Relaxed point defects in Ba3V6O19 (P1)

Each is one defect in a periodic cell, named by the atoms that it adds and removes. Nearby atoms may have rearranged, and its site needn't be the most stable one. Unless it was free, the lattice is the bulk crystal's, which may come from another functional.

One V vacancy (Ba12O76V23, net moment 1 μB), relaxed in r2SCAN:
111
Lattice="-8.4046 0.0174 7.9584 8.5336 0.0416 7.9776 0.0696 12.7737 15.9491" pbc="T T T"
O 1.424 0.152 2.425
Ba -0.056 2.02 3.937
O -4.238 0.114 5.971
O 4.221 0.079 5.954
V -2.712 0.98 5.958
O 0.813 3.837 6.437
O 0.919 2.387 6.492
V 2.235 3.305 7.475
O -2.274 1.632 7.577
Ba -8.363 0.059 8.005
O -5.98 1.673 8.396
O 2.483 1.85 8.546
V -1.951 3.16 8.477
O 2.18 4.741 8.553
O -0.194 6.234 9.112
O -0.542 2.906 9.286
O 5.17 3.422 9.525
O -3.166 3.539 9.522
V -5.67 1.142 10.025
O -4.147 0.215 10.126
V 2.855 0.973 10.057
V 1.437 5.461 10.056
O 1.487 0.07 10.338
O -1.336 0.081 10.362
O -0.402 5.836 10.537
O -5.767 2.407 11.101
O 1.641 4.296 11.186
O 2.965 1.985 11.335
Ba 0.154 2.145 11.995
Ba -3.962 4.232 11.985
Ba 4.299 4.274 11.972
O 7.216 4.477 12.526
O -2.635 2.051 12.678
O -1.336 4.371 12.709
O 5.827 2.185 12.784
O 1.49 8.545 12.754
O -2.765 6.322 13.648
O -5.623 6.418 13.595
O 2.81 6.437 13.574
O 5.695 6.352 13.551
V 7.08 5.466 13.819
V -2.634 0.943 13.888
V 1.517 7.419 13.937
V -1.383 5.44 13.952
O -0.016 6.556 13.998
O 0.955 3.828 14.185
O -0.791 9.778 14.449
O -4.833 3.527 14.549
O 3.688 3.617 14.542
O 0.664 2.498 14.693
O 6.638 4.593 15.325
V 2.282 3.331 15.393
O -2.286 1.689 15.47
O -1.749 4.669 15.525
O 1.977 8.13 15.518
V -2.067 9.561 15.451
Ba 4.255 6.1 15.856
Ba -4.206 6.632 15.947
O 6.525 8.166 16.434
O -2.249 11.108 16.368
V -1.97 3.149 16.485
O 2.254 4.49 16.546
O -1.868 8.161 16.536
V 2.165 9.633 16.503
O 0.129 6.426 17.117
O 0.795 10.027 17.335
O -0.646 2.759 17.377
O -4.954 9.267 17.384
O 3.399 9.336 17.543
V -1.439 7.209 18.028
V 6.928 7.318 17.971
V -2.662 11.76 17.984
O -0.253 5.677 18.124
O -2.905 6.456 18.328
O 5.462 6.584 18.332
O -5.886 6.647 18.367
O 2.384 6.662 18.405
O -1.356 12.714 18.362
O 2.001 5.753 19.101
O 7.165 8.453 19.106
O -2.65 10.566 19.109
O -1.127 8.209 19.257
O 5.75 10.829 19.288
Ba 0.082 10.683 19.942
Ba -4.176 8.501 19.96
Ba 4.429 8.64 20.031
O 1.559 8.491 20.617
O -5.467 10.781 20.592
O 2.931 10.738 20.669
O 1.461 12.718 21.51
O -1.356 12.777 21.533
V -5.59 11.846 21.82
V 2.839 11.862 21.846
V 1.592 7.432 21.859
O 0.068 6.557 21.967
O -3.249 9.443 22.382
O 5.099 9.234 22.568
O -0.63 10.049 22.605
O 2.008 8.224 23.411
V -2.018 9.699 23.431
O -5.924 11.067 23.402
O 2.501 11.154 23.46
Ba 0.112 12.739 23.942
V 2.258 9.674 24.453
O -2.321 11.162 24.465
O 0.953 10.003 25.393
O 4.361 12.707 25.903
V -2.642 11.963 26.044
Ba 0.163 10.775 27.907
O -1.265 12.735 29.547
O 1.557 12.743 29.482
